Relaxed structures from a DFT study of these cases:
- solid Ga(iPr-guan)3; molecular crystal, 2 formula units per primitive cell, hypothetical packing copied from the In analogue
- gaseous Ga(iPr-guan)3; 2 formula units per primitive cell, hypothetical packing copied from the In analogue

They can include metastable forms, forms that only their symmetry keeps from distorting, and reference structures, such as a clean host or a free molecule. Many lattices were held, and may come from another functional.

The crystal (GaC27H60N9), relaxed in rev-vdW-DF2 with the lattice free:
{"group": "P-1", "cell": {"a": 10.442, "b": 10.814, "c": 16.127, "alpha": 91.28, "beta": 96.31, "gamma": 115.85}, "sites": [["C", "2i", 0.0156, 0.3034, 0.6542], ["C", "2i", 0.0191, 0.6406, 0.2048], ["C", "2i", 0.0275, 0.0422, 0.7195], ["C", "2i", 0.047, 0.9808, 0.6379], ["C", "2i", 0.078, 0.9823, 0.7944], ["C", "2i", 0.1077, 0.3866, 0.0921], ["C", "2i", 0.1292, 0.9318, 0.0484], ["C", "2i", 0.1572, 0.8782, 0.2671], ["C", "2i", 0.1586, 0.4088, 0.3137], ["C", "2i", 0.1927, 0.7117, 0.6048], ["C", "2i", 0.2353, 0.0831, 0.0451], ["C", "2i", 0.2521, 0.2652, 0.1465], ["C", "2i", 0.2839, 0.4262, 0.2658], ["C", "2i", 0.2846, 0.7677, 0.8273], ["C", "2i", 0.2952, 0.3857, 0.0152], ["C", "2i", 0.2954, 0.5934, 0.5231], ["C", "2i", 0.3118, 0.0052, 0.4683], ["C", "2i", 0.3284, 0.2387, 0.5032], ["C", "2i", 0.3372, 0.6809, 0.777], ["C", "2i", 0.3644, 0.089, 0.0053], ["C", "2i", 0.3653, 0.8367, 0.2467], ["C", "2i", 0.3848, 0.5966, 0.8371], ["C", "2i", 0.3952, 0.8054, 0.1595], ["C", "2i", 0.4021, 0.1603, 0.4642], ["C", "2i", 0.4245, 0.4987, 0.3257], ["C", "2i", 0.4452, 0.7517, 0.6475], ["C", "2i", 0.4913, 0.0925, 0.6959], ["Ga", "2i", 0.3211, 0.1306, 0.2544], ["H", "2i", 0.0036, 0.3906, 0.6258], ["H", "2i", 0.0068, 0.5384, 0.2225], ["H", "2i", 0.0104, 0.8704, 0.7927], ["H", "2i", 0.0196, 0.0271, 0.5827], ["H", "2i", 0.0213, 0.7817, 0.3945], ["H", "2i", 0.0233, 0.1309, 0.3696], ["H", "2i", 0.0309, 0.9216, 0.0724], ["H", "2i", 0.0321, 0.3554, 0.0332], ["H", "2i", 0.046, 0.3397, 0.1432], ["H", "2i", 0.0538, 0.3506, 0.2752], ["H", "2i", 0.0722, 0.0298, 0.8539], ["H", "2i", 0.0868, 0.3715, 0.8257], ["H", "2i", 0.095, 0.6758, 0.1587], ["H", "2i", 0.0984, 0.1542, 0.7256], ["H", "2i", 0.0988, 0.879, 0.985], ["H", "2i", 0.1008, 0.6186, 0.6209], ["H", "2i", 0.132, 0.3381, 0.6745], ["H", "2i", 0.154, 0.5002, 0.1026], ["H", "2i", 0.156, 0.7443, 0.5458], ["H", "2i", 0.1588, 0.9967, 0.6387], ["H", "2i", 0.1606, 0.3519, 0.3694], ["H", "2i", 0.1671, 0.5102, 0.335], ["H", "2i", 0.1788, 0.8807, 0.0897], ["H", "2i", 0.1802, 0.1306, 0.0041], ["H", "2i", 0.1905, 0.0019, 0.7927], ["H", "2i", 0.201, 0.4935, 0.527], ["H", "2i", 0.2011, 0.7025, 0.8646], ["H", "2i", 0.2057, 0.9729, 0.4316], ["H", "2i", 0.2215, 0.7945, 0.654], ["H", "2i", 0.2233, 0.2116, 0.4661], ["H", "2i", 0.2254, 0.3432, 0.9546], ["H", "2i", 0.24, 0.8236, 0.7866], ["H", "2i", 0.2463, 0.6074, 0.732], ["H", "2i", 0.2759, 0.6337, 0.4629], ["H", "2i", 0.2885, 0.495, 0.2153], ["H", "2i", 0.2964, 0.7526, 0.1148], ["H", "2i", 0.2976, 0.9811, 0.5336], ["H", "2i", 0.2978, 0.5373, 0.8737], ["H", "2i", 0.2985, 0.738, 0.2723], ["H", "2i", 0.3106, 0.212, 0.5679], ["H", "2i", 0.3286, 0.0336, 0.9426], ["H", "2i", 0.3422, 0.4997, 0.0165], ["H", "2i", 0.3626, 0.9451, 0.4428], ["H", "2i", 0.3748, 0.8442, 0.8708], ["H", "2i", 0.3833, 0.356, 0.0179], ["H", "2i", 0.3895, 0.5732, 0.5225], ["H", "2i", 0.3925, 0.3511, 0.5045], ["H", "2i", 0.4133, 0.5241, 0.8039], ["H", "2i", 0.4192, 0.0391, 0.044], ["H", "2i", 0.4248, 0.992, 0.7186], ["H", "2i", 0.4275, 0.4312, 0.3752], ["H", "2i", 0.4323, 0.5955, 0.3546], ["H", "2i", 0.4333, 0.1569, 0.6955], ["H", "2i", 0.4438, 0.1953, 0.9987], ["H", "2i", 0.4521, 0.7398, 0.163], ["H", "2i", 0.4638, 0.9021, 0.1336], ["H", "2i", 0.4793, 0.6668, 0.8802], ["H", "2i", 0.4807, 0.476, 0.7067], ["H", "2i", 0.4928, 0.8115, 0.4978], ["H", "2i", 0.493, 0.9257, 0.3687], ["N", "2i", 0.071, 0.7386, 0.2778], ["N", "2i", 0.1213, 0.9805, 0.2812], ["N", "2i", 0.2163, 0.3389, 0.0857], ["N", "2i", 0.264, 0.2932, 0.2291], ["N", "2i", 0.2794, 0.1583, 0.1277], ["N", "2i", 0.2879, 0.9215, 0.2434], ["N", "2i", 0.316, 0.6873, 0.5942], ["N", "2i", 0.4251, 0.1964, 0.3785], ["N", "2i", 0.4528, 0.7683, 0.7309]]}

A free molecule (27 C, 1 Ga, 60 H and 9 N atoms), relaxed in rev-vdW-DF2:
97
pbc="F F F"
H -1.946 -3.532 -2.104
H -3.713 -3.704 -1.961
H -2.638 -4.781 -1.024
H -3.748 -2.157 1.412
H -3.889 -3.893 1.036
H -4.852 -2.703 0.113
H 3.548 -1.894 2.125
H 3.61 -1.763 3.9
H 4.682 -0.744 2.896
H 1.846 1.502 3.877
H 3.591 1.238 4.114
H 2.413 0.227 4.999
H 1.947 2.288 -3.415
H 0.814 2.997 -4.606
H 1.703 4.052 -3.469
H -0.419 5.004 -2.378
H -1.647 3.794 -1.894
H -1.302 4.069 -3.619
H 0.604 -3.184 1.944
H 1.898 -2.706 0.823
H 1.521 -4.439 1.07
H 0.155 -3.821 -2.336
H 1.246 -4.821 -1.342
H 1.651 -3.118 -1.68
H -4.287 1.675 -1.406
H -2.929 0.86 -2.227
H -2.599 2.005 -0.908
H -4.076 -0.097 1.859
H -4.956 1.114 0.89
H -3.309 1.461 1.478
H 3.309 -1.452 -1.486
H 3.969 -2.081 0.042
H 4.961 -1.009 -0.981
H 3.078 2.154 -0.405
H 2.748 1.021 -1.733
H 4.438 1.375 -1.256
H -0.255 1.81 4.092
H -1.446 0.754 4.893
H -1.739 1.338 3.233
H -0.875 -2.315 2.856
H -2.084 -1.069 2.472
H -1.817 -1.566 4.173
H 2.069 2.989 1.031
H 1.184 4.242 1.94
H 0.786 2.51 2.163
H -2.086 3.962 0.187
H -1.153 4.815 1.445
H -1.643 3.117 1.688
H 2.293 0.227 -3.844
H 1.349 -0.851 -4.904
H 1.73 -1.346 -3.234
H -1.947 -0.505 -3.199
H -0.749 -1.761 -2.817
H -1.038 -1.287 -4.52
H -0.716 -4.082 0.031
H -4.044 -0.674 -0.61
H 4.025 0.288 0.948
H 0.485 -0.616 4.07
H 0.374 4.107 -0.413
H -0.123 0.977 -4.026
C -1.784 -1.783 -0.217
C 1.69 -0.123 1.881
C 0.094 1.906 -1.664
N -2.768 -2.766 -0.337
N 2.622 -0.191 2.918
N 0.146 2.957 -2.581
N -0.473 -2.03 -0.337
N -2.053 -0.494 0.03
N 2.018 -0.21 0.585
N 0.374 0.036 2.078
N -0.151 2.075 -0.357
N 0.284 0.622 -1.997
C -2.758 -3.747 -1.402
C -3.87 -2.877 0.595
C 3.67 -1.19 2.954
C 2.609 0.733 4.033
C 1.197 3.071 -3.57
C -0.848 4.009 -2.611
C 1.088 -3.429 0.989
C 0.823 -3.811 -1.462
C -3.291 1.227 -1.257
C -3.965 0.671 1.08
C 3.939 -1.201 -0.618
C 3.412 1.224 -0.882
C -0.963 0.984 3.93
C -1.325 -1.376 3.205
C 1.085 3.271 1.43
C -1.293 3.845 0.94
C 1.458 -0.489 -3.869
C -0.969 -0.917 -3.484
C 0.1 -3.366 -0.182
C -3.364 0.105 -0.215
C 3.371 0.038 0.09
C -0.279 -0.263 3.351
C 0.027 3.357 0.324
C 0.145 0.13 -3.367
Ga 0 0 0
